Relaxed surfaces of NaBa2La5Zn16Al8 (Pmmm)

Miller indices refer to the conventional cell with roughly a = 4.3 Å, b = 4.3 Å, c = 38.0 Å. A slab's termination, or an adsorbate's site, needn't be the most stable one. Unless it was free, the lattice is the bulk crystal's, which may come from another functional.

A (010) slab (24 Al, 6 Ba, 15 La, 3 Na and 48 Zn atoms), relaxed in r2SCAN+rVV10 with the first 32 atoms held:
96
Lattice="4.2569 0 0 0 37.9243 0 0 0 26.4861" pbc="T T F"
Na 0 0 12.174
Ba 2.128 3.982 12.174
Zn 0 6.81 12.174
Zn 0 9.333 12.174
Al 2.128 10.842 12.174
La 0 13.564 12.174
Al 2.128 16.252 12.174
Zn 0 17.728 12.174
Zn 0 20.197 12.174
Al 2.128 21.672 12.174
La 0 24.36 12.174
Al 2.128 27.083 12.174
Zn 0 28.592 12.174
Zn 0 31.114 12.174
Ba 2.128 33.943 12.174
Zn 2.128 1.232 14.312
Zn 0 2.545 14.312
Zn 0 5.552 14.312
La 2.128 8.222 14.312
Al 0 10.84 14.312
Zn 2.128 12.302 14.312
Zn 2.128 14.776 14.312
Al 0 16.254 14.312
La 2.128 18.962 14.312
Al 0 21.67 14.312
Zn 2.128 23.149 14.312
Zn 2.128 25.622 14.312
Al 0 27.084 14.312
La 2.128 29.702 14.312
Zn 0 32.372 14.312
Zn 0 35.38 14.312
Zn 2.128 36.692 14.312
Ba 2.128 4.077 7.75
Ba 2.128 33.847 7.75
Zn 0 9.488 7.919
Al 2.128 10.936 7.941
La 0 13.568 7.923
Al 2.128 16.179 7.937
Zn 0 17.693 7.887
Zn 0 20.232 7.887
Al 2.128 21.745 7.937
La 0 24.356 7.923
Al 2.128 26.988 7.941
Zn 0 28.436 7.919
Zn 0 6.958 7.986
Zn 0 30.966 7.986
Na 0 0 8.099
Zn 0 2.642 9.848
Zn 0 35.283 9.848
Zn 2.128 1.267 9.907
Zn 2.128 36.658 9.907
Zn 0 5.49 9.969
La 2.128 8.231 10.016
Al 0 16.237 10.032
La 2.128 18.962 9.962
Al 0 21.688 10.032
La 2.128 29.693 10.016
Zn 0 32.435 9.969
Al 0 10.89 10.073
Zn 2.128 12.33 10.065
Zn 2.128 14.774 10.054
Zn 2.128 23.15 10.054
Zn 2.128 25.595 10.065
Al 0 27.034 10.073
Zn 0 9.323 16.438
Al 2.128 10.829 16.439
Zn 0 17.737 16.431
Zn 0 20.187 16.431
Al 2.128 27.096 16.439
Zn 0 28.601 16.438
Na 0 0 16.487
Ba 2.128 3.984 16.49
Zn 0 6.812 16.525
La 0 13.569 16.514
Al 2.128 16.275 16.451
Al 2.128 21.65 16.451
La 0 24.355 16.514
Zn 0 31.112 16.525
Ba 2.128 33.94 16.49
Al 0 16.333 18.55
Al 0 21.592 18.55
Zn 2.128 1.281 18.569
Zn 0 5.415 18.635
La 2.128 8.345 18.574
Al 0 10.802 18.553
Zn 2.128 12.28 18.585
Zn 2.128 14.821 18.6
La 2.128 18.962 18.566
Zn 2.128 23.103 18.6
Zn 2.128 25.645 18.585
Al 0 27.122 18.553
La 2.128 29.579 18.574
Zn 0 32.509 18.635
Zn 2.128 36.643 18.569
Zn 0 2.767 18.723
Zn 0 35.158 18.723

A (101) slab (24 Al, 6 Ba, 15 La, 3 Na and 48 Zn atoms), relaxed in r2SCAN+rVV10 with the first 39 atoms held:
96
Lattice="4.2744 0 0 0 38.1625 0 0 0 29.0697" pbc="T T F"
La 2.137 7.458 12.13
Al 2.137 26.44 12.119
Zn 0 27.938 12.287
Al 0 10.062 12.423
Zn 2.137 11.513 12.585
Zn 0 30.445 12.569
Zn 2.137 31.696 12.709
Zn 2.137 13.971 12.861
Al 0 15.438 13.026
Zn 2.137 34.684 13.045
La 2.137 18.132 13.328
Na 0 37.213 13.328
Zn 2.137 1.579 13.612
Al 0 20.825 13.631
Zn 2.137 22.292 13.795
Zn 2.137 4.568 13.948
Zn 0 5.818 14.088
Zn 2.137 24.75 14.071
Al 0 26.201 14.234
Zn 0 8.325 14.369
Al 2.137 9.823 14.538
La 2.137 28.805 14.526
La 0 12.53 14.841
Ba 0 33.019 14.999
Al 2.137 15.203 15.141
Zn 0 16.667 15.306
Zn 2.137 35.751 15.306
Zn 2.137 0.038 15.581
Zn 0 19.121 15.581
Al 2.137 20.585 15.746
Ba 0 2.77 15.888
La 0 23.258 16.046
Al 2.137 25.965 16.349
La 2.137 6.983 16.361
Zn 0 27.464 16.518
Al 0 9.587 16.653
Zn 2.137 11.038 16.816
Zn 0 29.97 16.799
Zn 2.137 31.221 16.939
La 2.137 8.108 7.992
Al 0 10.504 8.188
Zn 2.137 11.957 8.336
Zn 2.137 14.486 8.611
Al 0 15.984 8.827
Zn 2.137 35.588 8.888
La 2.137 18.606 9.105
Na 0 38.002 9.21
Zn 2.137 2.508 9.376
Al 0 21.222 9.416
Zn 2.137 5.089 9.48
Zn 2.137 22.729 9.535
Zn 0 6.359 9.683
Zn 2.137 25.255 9.824
Al 0 26.725 10.006
Zn 0 8.828 10.173
Al 2.137 10.304 10.331
La 2.137 29.123 10.373
La 0 13.022 10.538
Ba 0 33.578 10.703
Al 2.137 15.701 10.903
Zn 0 17.148 11.088
Zn 2.137 0.709 11.227
Zn 2.137 36.394 11.215
Zn 0 19.584 11.362
Al 2.137 21.038 11.502
Ba 0 3.385 11.619
La 0 23.74 11.736
Zn 2.137 13.483 17.077
Al 0 14.937 17.263
Zn 2.137 34.084 17.274
Na 0 36.813 17.467
La 2.137 17.642 17.642
Zn 2.137 1.212 17.915
Al 0 20.359 17.875
Zn 2.137 21.813 18.017
Zn 2.137 4.031 18.159
Zn 0 5.339 18.184
Zn 2.137 24.251 18.279
Al 0 25.669 18.427
Zn 0 7.874 18.565
Al 2.137 9.382 18.744
La 2.137 28.285 18.746
La 0 12.044 19.063
Al 2.137 14.643 19.345
Zn 2.137 35.417 19.339
Ba 0 32.567 19.433
Zn 0 16.142 19.556
Zn 0 18.675 19.842
Zn 2.137 37.821 19.799
Al 2.137 20.183 19.971
Ba 0 2.359 20.234
La 0 22.768 20.27
Al 2.137 25.4 20.547
Zn 0 26.839 20.7
Zn 0 29.36 20.847
Zn 2.137 30.451 21.186

A (011) slab (24 Al, 6 Ba, 15 La, 3 Na and 48 Zn atoms), relaxed in r2SCAN+rVV10 with the first 40 atoms held:
96
Lattice="4.2569 0 0 0 38.1645 0 0 0 29.2996" pbc="T T F"
Al 2.128 11.731 12.136
La 2.128 30.712 12.148
Zn 0 10.231 12.305
Al 0 28.111 12.441
Zn 0 7.725 12.588
Zn 2.128 26.658 12.605
Ba 2.128 4.914 12.905
Zn 2.128 24.2 12.882
Al 0 22.731 13.047
Na 0 0.957 13.35
La 2.128 20.04 13.35
Al 0 17.349 13.654
Zn 2.128 15.88 13.819
Ba 2.128 35.165 13.796
Zn 2.128 13.422 14.096
Zn 0 32.355 14.113
Al 0 11.969 14.26
Zn 0 29.848 14.396
La 2.128 9.367 14.553
Al 2.128 28.348 14.565
Zn 0 6.714 14.852
La 0 25.643 14.87
Zn 0 3.725 15.189
Al 2.128 22.972 15.171
Zn 2.128 2.421 15.336
Zn 0 21.506 15.336
Zn 0 19.052 15.612
Zn 2.128 38.137 15.612
Al 2.128 17.586 15.778
Zn 0 36.833 15.759
La 0 14.915 16.079
Zn 0 33.844 16.096
Al 2.128 12.21 16.384
La 2.128 31.191 16.395
Zn 0 10.71 16.553
Al 0 28.589 16.688
Zn 0 8.203 16.835
Zn 2.128 27.137 16.852
Zn 2.128 24.678 17.129
Ba 2.128 5.393 17.152
La 2.128 30.039 7.984
Al 0 27.644 8.234
Zn 2.128 26.188 8.361
Zn 2.128 23.665 8.63
Al 0 22.169 8.848
La 2.128 19.562 9.124
Ba 2.128 34.493 9.303
Na 0 0.539 9.363
Al 0 16.955 9.436
Zn 2.128 15.448 9.549
Zn 0 31.836 9.668
Zn 2.128 12.923 9.841
Al 0 11.451 10.037
Zn 0 29.362 10.177
La 2.128 9.004 10.332
Al 2.128 27.863 10.342
Zn 0 6.093 10.634
La 0 25.136 10.561
Zn 0 3.449 10.793
Al 2.128 22.465 10.926
Zn 2.128 1.993 11.042
Zn 0 21.017 11.113
Zn 2.128 37.589 11.232
Zn 0 36.2 11.299
Zn 0 18.585 11.384
Al 2.128 17.129 11.524
Zn 0 33.328 11.73
La 0 14.432 11.761
Al 0 23.231 17.305
Na 0 1.478 17.591
La 2.128 20.532 17.674
Al 0 17.812 17.912
Ba 2.128 35.643 18.033
Zn 2.128 16.355 18.05
Zn 2.128 13.923 18.313
Zn 0 32.783 18.43
Al 0 12.49 18.471
Zn 0 30.256 18.659
La 2.128 9.859 18.823
Al 2.128 28.774 18.793
La 0 26.137 19.103
Zn 0 7.142 19.178
Al 2.128 23.524 19.389
Zn 0 4.262 19.537
Zn 2.128 2.934 19.58
Zn 0 22.025 19.601
Zn 2.128 0.451 19.754
Zn 0 19.498 19.883
Al 2.128 17.988 20.001
Zn 0 37.278 20.032
La 0 15.392 20.306
Zn 0 34.616 20.284
Al 2.128 12.775 20.583
Zn 0 11.329 20.769
Zn 0 8.799 20.996
Ba 2.128 5.941 21.493

A (014) slab (24 Al, 6 Ba, 15 La, 3 Na and 48 Zn atoms), relaxed in r2SCAN+rVV10 with the first 59 atoms held:
96
Lattice="4.2569 0 0 0 41.6003 0 0 0 31.5089" pbc="T T F"
Zn 0 39.174 12.191
Zn 0 23.188 12.365
Al 2.128 33.473 12.417
Zn 2.128 17.364 12.647
Al 0 27.661 12.693
Zn 0 6.712 12.76
Zn 0 11.479 12.956
Al 2.128 21.843 12.972
Al 0 16.031 13.247
Zn 2.128 5.515 13.3
La 2.128 36.74 13.289
La 0 30.992 13.536
Ba 2.128 41.484 13.494
La 2.128 25.192 13.806
Ba 2.128 8.9 14.118
La 0 19.393 14.076
Zn 2.128 3.269 14.313
La 2.128 13.644 14.324
Al 0 34.353 14.365
Al 2.128 28.541 14.641
Zn 0 38.906 14.657
Zn 0 2.072 14.852
Al 0 22.724 14.919
Zn 2.128 33.02 14.966
Al 2.128 16.911 15.195
Zn 0 27.196 15.247
Zn 0 11.21 15.421
Zn 2.128 21.376 15.527
Zn 0 36.606 15.693
Na 0 5.27 15.754
Zn 0 15.535 15.815
Zn 2.128 30.765 15.982
Zn 0 40.931 16.088
Zn 0 24.945 16.262
Al 2.128 35.23 16.314
Zn 2.128 19.121 16.543
Al 0 29.418 16.59
Zn 0 8.469 16.657
Zn 0 13.236 16.852
Al 2.128 23.6 16.868
Al 0 17.788 17.144
Zn 2.128 7.272 17.196
La 2.128 38.497 17.185
Ba 2.128 1.641 17.391
La 0 32.748 17.433
La 2.128 26.949 17.703
Ba 2.128 10.657 18.015
La 0 21.15 17.973
Zn 2.128 5.025 18.209
La 2.128 15.401 18.22
Al 0 36.11 18.261
Al 2.128 30.298 18.537
Zn 0 40.662 18.553
Zn 0 3.829 18.749
Al 0 24.48 18.816
Zn 2.128 34.777 18.862
Al 2.128 18.668 19.092
Zn 0 28.953 19.144
Zn 0 12.967 19.318
Zn 0 32.931 7.993
Zn 0 36.719 8.224
Al 2.128 31.576 8.552
Ba 2.128 39.379 9.326
La 2.128 34.797 9.38
La 0 29.174 9.671
Zn 2.128 1.116 10.421
Al 0 32.506 10.523
Al 2.128 26.844 10.763
Zn 0 37.093 10.772
Zn 0 41.579 10.861
Zn 2.128 31.24 11.091
Zn 0 25.475 11.342
Zn 0 34.8 11.779
Na 0 3.309 11.871
Zn 2.128 29.007 12.1
Zn 2.128 23.156 19.439
Na 0 7.232 19.636
Zn 0 17.337 19.718
Zn 2.128 32.489 19.892
Zn 0 26.712 20.155
Zn 2.128 20.911 20.431
Al 0 31.113 20.471
Zn 0 10.576 20.652
Zn 0 15.04 20.748
Al 2.128 25.385 20.711
Al 0 19.625 20.996
Zn 2.128 9.43 21.08
La 2.128 28.755 21.56
La 0 22.952 21.924
La 2.128 17.305 22.102
Ba 2.128 12.773 22.192
Al 0 26.355 22.689
Al 2.128 20.495 22.963
Zn 2.128 25.146 23.247
Zn 0 15.475 23.318
Zn 0 19.077 23.517

A (104) slab (24 Al, 6 Ba, 15 La, 3 Na and 48 Zn atoms), relaxed in r2SCAN+rVV10 with the first 62 atoms held:
96
Lattice="4.2744 0 0 0 41.5715 0 0 0 32.3652" pbc="T T F"
La 2.137 16.427 12.299
Zn 2.137 1.578 12.631
Zn 2.137 38.337 12.804
Al 0 7.275 12.857
Zn 0 2.725 13.147
Al 2.137 13.085 13.132
Zn 2.137 34.019 13.199
Al 0 18.899 13.409
Zn 2.137 8.607 13.455
Zn 0 14.429 13.735
Al 2.137 24.708 13.684
Ba 0 40.845 13.93
Zn 2.137 20.246 14.014
Zn 0 5.027 14.18
Na 0 36.341 14.241
Zn 0 26.083 14.302
Zn 2.137 10.864 14.468
Ba 0 31.837 14.552
Zn 0 16.681 14.747
Al 2.137 6.402 14.798
Zn 2.137 22.502 15.027
Al 0 12.211 15.072
Zn 0 28.384 15.335
Zn 2.137 38.662 15.283
Al 2.137 18.025 15.35
Al 0 23.835 15.625
La 2.137 3.142 15.667
Zn 2.137 34.345 15.678
La 0 8.887 15.913
Zn 2.137 29.532 15.85
La 2.137 14.683 16.183
La 0 20.479 16.452
Zn 2.137 41.405 16.515
Al 0 5.532 16.74
La 2.137 26.225 16.698
Zn 2.137 36.593 16.687
Zn 0 0.982 17.03
Al 2.137 11.341 17.015
Zn 2.137 32.276 17.082
Zn 2.137 6.864 17.338
Al 0 17.156 17.293
Zn 0 12.685 17.619
Al 2.137 22.964 17.568
Ba 0 39.101 17.813
Zn 2.137 18.502 17.897
Zn 0 3.283 18.064
Na 0 34.597 18.124
Zn 0 24.34 18.185
Zn 2.137 9.12 18.351
Ba 0 30.093 18.435
Zn 0 14.938 18.63
Al 2.137 4.658 18.681
Zn 2.137 20.759 18.911
Al 0 10.467 18.956
Al 2.137 16.282 19.233
Zn 0 26.641 19.218
Zn 2.137 36.918 19.167
Al 0 22.091 19.509
Zn 2.137 32.601 19.561
Zn 2.137 27.789 19.734
La 0 7.143 19.797
La 2.137 12.94 20.066
La 2.137 6.822 8.023
Zn 2.137 3.633 8.851
Al 0 8.997 8.973
Zn 0 4.648 9.131
Zn 2.137 10.328 9.557
Ba 0 1.169 9.909
Zn 0 6.795 10.346
Zn 2.137 12.653 10.577
Na 0 38.194 10.626
Al 2.137 8.144 10.948
Al 0 14.015 11.232
Zn 2.137 40.503 11.433
La 2.137 4.857 11.815
Zn 2.137 36.075 11.901
La 0 10.669 11.969
La 0 18.749 20.3
Zn 2.137 34.849 20.461
La 2.137 24.483 20.578
Al 2.137 9.567 20.851
Zn 2.137 30.441 20.895
Al 0 15.464 21.15
Al 2.137 21.173 21.416
Zn 0 10.952 21.493
Zn 2.137 16.841 21.764
Zn 0 22.513 22.04
Zn 0 13.272 22.509
Ba 0 28.157 22.459
Zn 2.137 19.048 22.909
Al 2.137 14.632 23.096
Zn 0 24.648 23.287
Al 0 20.263 23.409
Zn 2.137 25.682 23.524
La 0 16.903 24.029
La 2.137 22.45 24.346
